Relaxed structures: Pnma ScAlO3(100) on P-4m2 AlInP2(100) [zincblende (110)]

2 cells of ScAlO3(100) on 3 of AlInP2(100), with [010] along [011]; the film is strained by −0.3% and −3.2% in the plane and +1.4% along its normal. The learned potential PET-MAD placed the film on the substrate, for up to three pairs of terminations. DFT then relaxed up to 6 Å on each side of the interface, with the rest of the substrate held and the rest of the film rigid, and the same atoms of each slab alone.

The interface (43 Al, 15 In, 84 O, 30 P and 28 Sc atoms), relaxed in r2SCAN+rVV10:
200
Lattice="3.9996 5.688 0 -7.9992 5.688 0 0 0 51.2" pbc="T T F"
P -2.005 3.938 6.823
P 1.995 3.938 6.823
P -2.005 9.625 6.823
In -4.005 5.266 7.405
In -0.006 5.266 7.405
In -4.005 10.954 7.405
Al -1.999 2.82 8.912
Al -5.999 8.508 8.912
Al -1.999 8.508 8.912
P 0 1.528 8.961
P -4 7.216 8.961
P 0 7.216 8.961
P -1.998 4.105 10.954
P 2.001 4.105 10.954
In -3.997 5.67 11.001
In 0.002 5.67 11.001
P -1.999 9.793 10.954
In -3.997 11.358 11.001
P 0 1.55 12.969
Al -2 2.844 12.969
Al 2 2.844 12.969
P -4 7.238 12.969
P 0 7.238 12.969
Al -2 8.532 12.969
In 0 0 14.969
P -2 4.138 14.969
P 2 4.138 14.969
In -4 5.688 14.969
In 0 5.688 14.969
P -2 9.826 14.969
P 0 1.55 16.969
Al -2 2.844 16.969
Al 2 2.844 16.969
P -4 7.238 16.969
P 0 7.238 16.969
Al -2 8.532 16.969
In 0 0 18.969
P -2 4.138 18.969
P 2 4.138 18.969
In -4 5.688 18.969
In 0 5.688 18.969
P -2 9.826 18.969
P -0.033 1.567 20.946
Al -6.001 8.496 20.934
Al -1.986 8.508 20.914
Al -2.02 2.869 20.997
P 0.005 7.215 20.986
P -3.979 7.199 21.061
P -6.023 4.313 22.762
P 1.967 4.098 22.891
In 3.891 5.721 22.947
In -0.029 5.639 22.987
P -1.993 4.094 23.082
In -3.938 5.702 23.18
Al -2.092 8.426 24.404
P -0.117 7.394 24.827
Al -6.018 8.502 24.874
Al -1.906 2.593 24.971
P 0.057 1.294 25.072
P -3.938 7.313 25.258
O 2.332 3.956 26.158
O -2.064 2.607 26.765
O -0.315 4.93 26.83
O -6.026 5.286 26.813
Sc -3.897 10.073 27.179
Sc 0.13 6.882 27.339
O -3.404 5.186 27.394
O 0.584 2.471 27.574
Al 1.173 4.165 27.564
Al -0.895 1.511 27.721
Al -2.975 6.894 27.717
O -2.395 8.648 27.694
Al -4.908 4.261 27.767
O 1.811 5.928 27.838
Sc -1.735 4.221 28.018
Sc -5.993 6.897 28.072
O -3.995 2.923 28.67
O -7.845 5.857 28.654
O -1.468 6.458 28.664
O -5.337 9.34 28.687
O -3.975 7.177 29.209
O -1.428 2.241 29.328
O 0.184 4.431 29.366
O -5.441 4.98 29.368
Sc 2.148 5.513 29.901
Sc -1.817 8.372 29.883
O -2.397 4.525 30.078
O -6.378 7.338 30.11
Al -2.915 2.774 30.294
Al -6.913 5.583 30.348
Al -0.909 5.588 30.332
Al -4.912 8.446 30.276
O 0.555 6.701 30.519
O -3.418 9.496 30.531
Sc 0.039 2.829 30.7
Sc -3.986 5.643 30.725
O -0.403 0.429 31.329
O -4.4 3.299 31.329
O 2.086 3.965 31.335
O -1.938 6.822 31.309
O -1.919 2.546 31.939
O -0.396 4.722 31.938
O -5.919 5.39 31.939
O -4.396 7.566 31.938
Sc 0.017 7.07 32.56
Sc -3.983 9.914 32.56
O 0.569 2.41 32.73
O -3.431 5.254 32.73
Al -0.912 1.326 32.958
Al -4.911 4.17 32.958
Al 1.09 4.169 32.959
Al -2.91 7.013 32.959
O 1.607 5.93 33.186
O -2.393 8.774 33.186
Sc -1.838 4.117 33.352
Sc -5.837 6.96 33.352
O -3.902 2.95 33.977
O -7.902 5.794 33.977
O -1.423 6.462 33.976
O -5.423 9.306 33.976
O -1.423 2.197 34.586
O 0.097 4.371 34.586
O -5.423 5.041 34.586
O -3.903 7.215 34.586
Sc 2.163 5.537 35.21
Sc -1.836 8.381 35.21
O -2.392 4.508 35.378
O -6.391 7.352 35.378
Al -2.909 2.747 35.604
Al -6.909 5.591 35.604
Al -0.911 5.592 35.604
Al -4.91 8.436 35.604
O 0.571 6.675 35.834
O -3.429 9.519 35.834
Sc 0.017 2.803 36.002
Sc -3.983 5.647 36.002
O -0.396 0.456 36.624
O -4.396 3.3 36.624
O 2.082 3.968 36.624
O -1.918 6.812 36.624
O -1.919 2.546 37.235
O -0.396 4.722 37.235
O -5.919 5.39 37.235
O -4.396 7.566 37.235
Sc 0.017 7.07 37.857
Sc -3.983 9.914 37.857
O 0.569 2.41 38.027
O -3.431 5.254 38.027
Al -0.912 1.326 38.255
Al -4.911 4.17 38.255
Al 1.09 4.169 38.255
Al -2.91 7.013 38.255
O 1.607 5.93 38.482
O -2.393 8.774 38.482
Sc -1.838 4.117 38.649
Sc -5.837 6.96 38.649
O -3.902 2.95 39.273
O -7.902 5.794 39.273
O -1.423 6.462 39.273
O -5.423 9.306 39.273
O -1.431 2.211 39.866
O 0.089 4.37 39.868
O -5.431 5.055 39.866
O -3.91 7.214 39.868
Sc 2.158 5.539 40.479
Sc -1.842 8.383 40.479
O -2.38 4.501 40.726
O -6.379 7.344 40.726
Al -2.912 2.721 40.909
Al -6.912 5.565 40.909
Al -0.887 5.602 40.909
Al -4.887 8.445 40.909
O 0.583 6.663 41.165
O -3.416 9.507 41.165
Sc -0.02 2.829 41.295
Sc -4.02 5.673 41.295
O -0.396 0.477 41.848
O -4.395 3.321 41.848
O 2.052 3.958 41.844
O -1.948 6.802 41.844
O -1.888 2.512 42.531
O -0.35 4.696 42.529
O -5.888 5.356 42.531
O -4.35 7.54 42.529
Sc 0.106 7.012 43.338
Sc -3.893 9.856 43.338
Al -0.877 1.167 43.441
Al -4.877 4.011 43.441
Al 1.249 4.192 43.441
Al -2.751 7.036 43.441
O 0.36 2.555 43.506
O -3.639 5.399 43.506
Sc -2.009 4.246 43.817
Sc -6.009 7.09 43.817
O 1.659 5.896 43.897
O -2.341 8.74 43.897
O -3.633 3.064 44.393
O -7.632 5.908 44.393
O -1.442 6.179 44.39
O -5.442 9.023 44.39

The strained slab of Pnma ScAlO3(100) alone (28 Al, 84 O and 28 Sc atoms), relaxed in r2SCAN+rVV10:
140
Lattice="3.9996 5.688 0 -7.9992 5.688 0 0 0 30.72" pbc="T T F"
O -2.198 2.432 6.58
O -0.381 5.015 6.579
O -6.198 5.276 6.58
O -4.38 7.859 6.579
O 0.508 2.452 7.064
O -3.491 5.296 7.064
Sc 0.178 6.946 7.135
Sc -3.822 9.79 7.135
Al -0.949 1.49 7.52
Al 0.923 4.151 7.518
Al -4.949 4.334 7.52
O 1.817 5.786 7.454
Al -3.076 6.995 7.518
O -2.183 8.63 7.454
Sc -1.931 4.179 7.622
Sc -5.931 7.023 7.622
O 0.059 0.147 8.434
O -3.94 2.991 8.434
O 2.52 3.646 8.433
O -1.48 6.49 8.433
O -1.435 2.179 9.114
O 0.117 4.389 9.115
O -5.434 5.024 9.114
O -3.882 7.233 9.115
Sc 2.187 5.52 9.663
Sc -1.813 8.364 9.663
O -2.413 4.527 9.795
O -6.413 7.371 9.795
Al -2.917 2.781 10.05
Al -6.917 5.625 10.05
Al -0.943 5.588 10.051
Al -4.943 8.432 10.051
O 0.548 6.69 10.233
O -3.451 9.534 10.233
Sc 0.013 2.808 10.488
Sc -3.987 5.652 10.488
O -0.401 0.45 11.094
O -4.4 3.294 11.094
O 2.077 3.976 11.091
O -1.923 6.82 11.091
O -1.93 2.554 11.693
O -0.407 4.729 11.692
O -5.93 5.398 11.693
O -4.407 7.573 11.692
Sc 0.006 7.078 12.315
Sc -3.994 9.922 12.315
O 0.558 2.417 12.484
O -3.442 5.261 12.484
Al -0.923 1.334 12.712
Al -4.922 4.178 12.712
Al 1.078 4.177 12.713
Al -2.921 7.021 12.713
O 1.596 5.938 12.94
O -2.404 8.782 12.94
Sc -1.849 4.124 13.106
Sc -5.848 6.968 13.106
O -3.913 2.958 13.731
O -7.913 5.802 13.731
O -1.434 6.469 13.73
O -5.434 9.313 13.73
O -1.434 2.204 14.34
O 0.086 4.378 14.34
O -5.434 5.048 14.34
O -3.914 7.222 14.34
Sc 2.152 5.545 14.964
Sc -1.847 8.389 14.964
O -2.403 4.516 15.132
O -6.403 7.36 15.132
Al -2.921 2.754 15.358
Al -6.92 5.598 15.358
Al -0.922 5.6 15.358
Al -4.921 8.444 15.358
O 0.56 6.683 15.588
O -3.44 9.527 15.588
Sc 0.006 2.811 15.757
Sc -3.994 5.655 15.757
O -0.407 0.464 16.378
O -4.407 3.308 16.378
O 2.071 3.976 16.378
O -1.929 6.82 16.378
O -1.93 2.554 16.989
O -0.407 4.729 16.989
O -5.93 5.398 16.989
O -4.407 7.573 16.989
Sc 0.006 7.078 17.611
Sc -3.994 9.922 17.611
O 0.558 2.417 17.781
O -3.442 5.261 17.781
Al -0.923 1.334 18.009
Al -4.922 4.178 18.009
Al 1.078 4.177 18.009
Al -2.921 7.021 18.009
O 1.596 5.938 18.236
O -2.404 8.782 18.236
Sc -1.849 4.124 18.402
Sc -5.848 6.968 18.402
O -3.913 2.958 19.027
O -7.913 5.802 19.027
O -1.434 6.469 19.027
O -5.434 9.313 19.027
O -1.442 2.219 19.62
O 0.078 4.378 19.622
O -5.442 5.063 19.62
O -3.921 7.221 19.622
Sc 2.147 5.546 20.233
Sc -1.853 8.39 20.233
O -2.39 4.508 20.48
O -6.39 7.352 20.48
Al -2.923 2.728 20.663
Al -6.923 5.572 20.663
Al -0.898 5.609 20.663
Al -4.898 8.453 20.663
O 0.573 6.67 20.919
O -3.427 9.514 20.919
Sc -0.031 2.836 21.049
Sc -4.031 5.68 21.049
O -0.407 0.484 21.602
O -4.406 3.328 21.602
O 2.041 3.965 21.598
O -1.959 6.809 21.598
O -1.899 2.519 22.285
O -0.361 4.704 22.282
O -5.899 5.364 22.285
O -4.361 7.548 22.282
Sc 0.095 7.019 23.092
Sc -3.904 9.863 23.092
Al -0.888 1.175 23.195
Al -4.888 4.019 23.195
Al 1.238 4.199 23.195
Al -2.762 7.043 23.195
O 0.349 2.563 23.26
O -3.651 5.407 23.26
Sc -2.02 4.253 23.571
Sc -6.02 7.097 23.571
O 1.647 5.904 23.651
O -2.352 8.748 23.651
O -3.644 3.072 24.147
O -7.643 5.916 24.147
O -1.453 6.187 24.144
O -5.453 9.03 24.144

The interface (43 Al, 15 In, 84 O, 30 P and 28 Sc atoms), relaxed in r2SCAN+rVV10:
200
Lattice="3.9996 5.688 0 -7.9992 5.688 0 0 0 51.2" pbc="T T F"
P -0.003 1.447 6.82
P -4.002 7.135 6.82
P -0.003 7.135 6.82
Al -2.002 2.474 7.494
Al -6.002 8.162 7.494
Al -2.002 8.162 7.494
In 0.002 0.021 8.944
In -3.998 5.709 8.944
In 0.002 5.709 8.944
P -2 4.163 9.112
P 2 4.163 9.112
P -2 9.851 9.112
P 0.001 1.526 11.031
P -3.999 7.214 11.031
P 0.001 7.214 11.031
Al -1.999 2.829 11.089
Al -5.998 8.517 11.089
Al -1.998 8.517 11.089
In 0 0 13.061
P -2 4.138 13.061
P 2 4.138 13.061
In -4 5.688 13.061
In 0 5.688 13.061
P -2 9.826 13.061
P 0 1.55 15.06
Al -2 2.844 15.06
Al 2 2.844 15.06
P -4 7.238 15.06
P 0 7.238 15.06
Al -2 8.532 15.06
In 0 0 17.06
P -2 4.138 17.06
P 2 4.138 17.06
In -4 5.688 17.06
In 0 5.688 17.06
P -2 9.826 17.06
P 0 1.55 19.06
Al -2 2.844 19.06
Al 2 2.844 19.06
P -4 7.238 19.06
P 0 7.238 19.06
Al -2 8.532 19.06
P -2.008 9.874 20.948
In -3.957 5.642 21.016
In -0.022 0.059 21.13
P -1.923 4.144 21.123
P 2.016 4.127 21.068
In 0.071 5.728 21.092
Al -1.943 8.499 22.841
P -3.973 7.263 22.942
Al -5.982 8.465 23.031
P 0.155 7.324 23.092
P -0.022 1.561 23.239
Al -1.931 3.048 23.283
In -4.137 5.526 24.719
P -1.87 9.54 24.82
In -3.842 10.988 24.891
In 0.345 5.657 24.962
P 2.106 3.841 25.113
P -1.933 4.509 25.306
O -4.781 5.639 26.999
O 1.305 5.975 26.983
O -0.691 2.57 27.126
O -2.562 8.644 27.262
O -7.491 5.543 27.493
O -3.486 2.672 27.649
Sc 0.926 3.77 27.582
Sc -3.073 6.71 27.655
Al -1.971 3.664 27.878
Al -6.013 6.515 28.047
O -0.636 4.949 28.124
Al 0.086 6.672 28.122
O -4.721 7.833 28.104
Al -3.904 9.505 28.079
Sc -1.076 0.966 28.23
Sc -4.973 3.834 28.18
O 2.505 4.385 28.89
O -3.03 4.974 28.905
O 1.01 2.119 28.981
O -1.475 7.114 29.005
O -1.514 2.934 29.606
O -5.523 5.707 29.581
O 0.988 6.436 29.644
O -3.126 9.266 29.701
Sc -1.139 5.216 30.188
Sc -5.115 8.13 30.215
O -0.522 0.581 30.329
O -4.548 3.427 30.315
Al -0.028 2.338 30.575
Al -4.034 5.171 30.57
Al 1.991 5.218 30.594
Al -2.014 8.043 30.588
O 0.518 4.104 30.783
O -3.513 6.939 30.775
Sc -2.949 2.326 31.007
Sc -6.953 5.146 31.031
O -2.561 4.635 31.608
O -1.034 6.806 31.622
O -6.54 7.491 31.62
O -5.031 9.674 31.624
O -1.018 2.554 32.224
O -5.017 5.398 32.224
O 1.458 6.067 32.224
O -2.541 8.911 32.224
Sc 1.045 3.718 32.846
Sc -2.954 6.562 32.846
O -3.506 2.691 33.015
O -7.505 5.535 33.015
Al -2.026 3.774 33.243
Al -6.025 6.618 33.243
Al -0.027 6.619 33.244
Al -4.027 9.463 33.244
O -0.544 4.858 33.471
O -4.544 7.702 33.471
Sc -1.1 0.984 33.637
Sc -5.099 3.828 33.637
O 0.965 2.15 34.262
O 2.485 4.327 34.261
O -3.034 4.994 34.262
O -1.514 7.17 34.261
O -1.514 2.904 34.871
O -5.513 5.747 34.871
O 0.966 6.418 34.871
O -3.034 9.262 34.871
Sc -1.101 5.251 35.495
Sc -5.1 8.095 35.495
O -0.545 0.592 35.663
O -4.545 3.436 35.663
Al -0.028 2.354 35.889
Al -4.027 5.198 35.889
Al 1.973 5.196 35.889
Al -2.027 8.04 35.889
O 0.492 4.113 36.119
O -3.508 6.957 36.119
Sc -2.954 2.297 36.288
Sc -6.953 5.141 36.288
O -2.541 4.644 36.909
O -1.019 6.82 36.909
O -6.541 7.488 36.909
O -5.019 9.664 36.909
O -1.018 2.554 37.52
O -5.017 5.398 37.52
O 1.458 6.067 37.52
O -2.541 8.911 37.52
Sc 1.045 3.718 38.142
Sc -2.954 6.562 38.142
O -3.506 2.691 38.312
O -7.505 5.535 38.312
Al -2.026 3.774 38.54
Al -6.025 6.618 38.54
Al -0.027 6.619 38.54
Al -4.027 9.463 38.54
O -0.544 4.858 38.767
O -4.544 7.702 38.767
Sc -1.1 0.984 38.934
Sc -5.099 3.828 38.934
O 0.965 2.15 39.559
O 2.485 4.327 39.558
O -3.034 4.994 39.559
O -1.514 7.17 39.558
O -1.506 2.889 40.151
O -5.506 5.733 40.151
O 0.973 6.418 40.154
O -3.027 9.262 40.154
Sc -1.095 5.25 40.764
Sc -5.095 8.094 40.764
O -0.558 0.6 41.011
O -4.557 3.444 41.011
Al -0.025 2.38 41.194
Al -4.025 5.223 41.194
Al 1.95 5.187 41.194
Al -2.05 8.031 41.194
O 0.479 4.125 41.45
O -3.521 6.97 41.45
Sc -2.917 2.272 41.58
Sc -6.916 5.116 41.58
O -2.541 4.624 42.133
O -0.989 6.831 42.129
O -6.541 7.468 42.133
O -4.989 9.675 42.129
O -1.049 2.588 42.816
O -5.049 5.432 42.816
O 1.413 6.092 42.814
O -2.587 8.936 42.814
Sc 0.956 3.777 43.623
Sc -3.043 6.621 43.623
Al -2.06 3.933 43.726
Al -0.187 6.597 43.726
Al -6.059 6.777 43.726
Al -4.186 9.441 43.726
O -3.297 2.545 43.791
O -7.297 5.389 43.791
Sc -0.928 0.855 44.102
Sc -4.928 3.699 44.102
O -0.596 4.892 44.182
O -4.596 7.736 44.182
O 0.696 2.036 44.678
O 2.505 4.609 44.675
O -3.304 4.88 44.678
O -1.495 7.453 44.675
